Relaxed point defects in TaMoSe4Rb (Pmm2)

Each is one defect in a periodic cell, named by the atoms that it adds and removes. Nearby atoms may have rearranged, and its site needn't be the most stable one. Unless it was free, the lattice is the bulk crystal's, which may come from another functional.

One Se vacancy (Mo12Rb12Se47Ta12), relaxed in r2SCAN+rVV10:
83
Lattice="6.8311 -8.7497 0 -6.8311 -8.7497 0 0 -17.4994 -17.7772" pbc="T T T"
Ta -0.024 -26.248 -17.709
Ta 3.416 -26.249 -17.743
Ta 0.024 -17.498 -17.709
Rb -0.138 -30.613 -17.625
Ta -3.416 -26.279 -17.632
Rb 0.138 -21.863 -17.625
Se -3.416 -28.014 -15.814
Se 3.416 -27.869 -15.766
Se 3.416 -24.586 -15.813
Se -0.002 -27.888 -15.727
Se -0.115 -24.62 -15.743
Se 0.002 -19.138 -15.727
Se 0.115 -15.87 -15.743
Rb -3.416 -22.646 -15.149
Mo -1.808 -26.332 -14.857
Mo 1.808 -17.582 -14.857
Mo 1.696 -26.219 -14.819
Mo -1.696 -17.47 -14.819
Rb 3.416 -21.907 -13.85
Se -1.688 -27.936 -12.871
Se 1.727 -27.871 -12.874
Se -1.766 -24.639 -12.928
Se 1.677 -24.572 -12.858
Se 1.688 -19.186 -12.871
Se -1.727 -19.121 -12.874
Se 1.766 -15.889 -12.928
Se -1.677 -15.822 -12.858
Ta -3.416 -17.462 -11.858
Ta 3.416 -17.538 -11.869
Ta -0.007 -26.245 -11.842
Rb -0.221 -21.876 -11.757
Ta 0.007 -17.496 -11.842
Rb 0.221 -13.126 -11.757
Se -0.011 -24.603 -9.852
Se -3.416 -19.096 -9.899
Se 3.416 -19.132 -9.878
Se 0.011 -15.854 -9.852
Se 3.416 -15.875 -9.922
Se -3.416 -15.843 -9.887
Se -0.004 -19.121 -9.838
Se 0.004 -10.372 -9.838
Mo -5.125 -17.476 -8.898
Mo -1.706 -17.476 -8.898
Mo 1.712 -17.489 -8.903
Mo 5.119 -17.489 -8.903
Rb -3.416 -13.108 -8.052
Rb 3.416 -13.106 -8.085
Se -1.698 -19.12 -6.926
Se 1.703 -19.12 -6.919
Se -5.132 -15.827 -6.927
Se -1.699 -15.827 -6.927
Se 1.702 -15.829 -6.939
Se 5.129 -15.829 -6.939
Se -1.703 -10.371 -6.919
Se 1.698 -10.37 -6.926
Ta -3.416 -17.475 -5.92
Ta 0.004 -17.469 -5.873
Ta 3.416 -17.466 -5.916
Ta -0.004 -8.719 -5.873
Rb -0.009 -21.849 -5.762
Rb 0.009 -13.099 -5.762
Se 3.416 -15.826 -3.958
Se 3.416 -10.357 -3.957
Se 0.025 -19.101 -3.879
Se -3.416 -15.863 -3.946
Se 0.001 -15.833 -3.87
Se -0.025 -10.351 -3.879
Se -3.416 -10.332 -3.942
Se -0.001 -7.083 -3.87
Mo -1.702 -17.487 -2.948
Mo 1.728 -17.453 -2.936
Mo -1.728 -8.703 -2.936
Mo 1.702 -8.737 -2.948
Rb -3.416 -13.123 -2.15
Rb 3.416 -13.099 -2.154
Se -1.698 -15.856 -0.978
Se -5.087 -10.372 -0.987
Se -1.744 -10.372 -0.987
Se 1.692 -10.396 -0.983
Se 5.139 -10.396 -0.983
Se 1.698 -7.107 -0.978
Se 1.75 -15.83 -0.891
Se -1.75 -7.08 -0.891
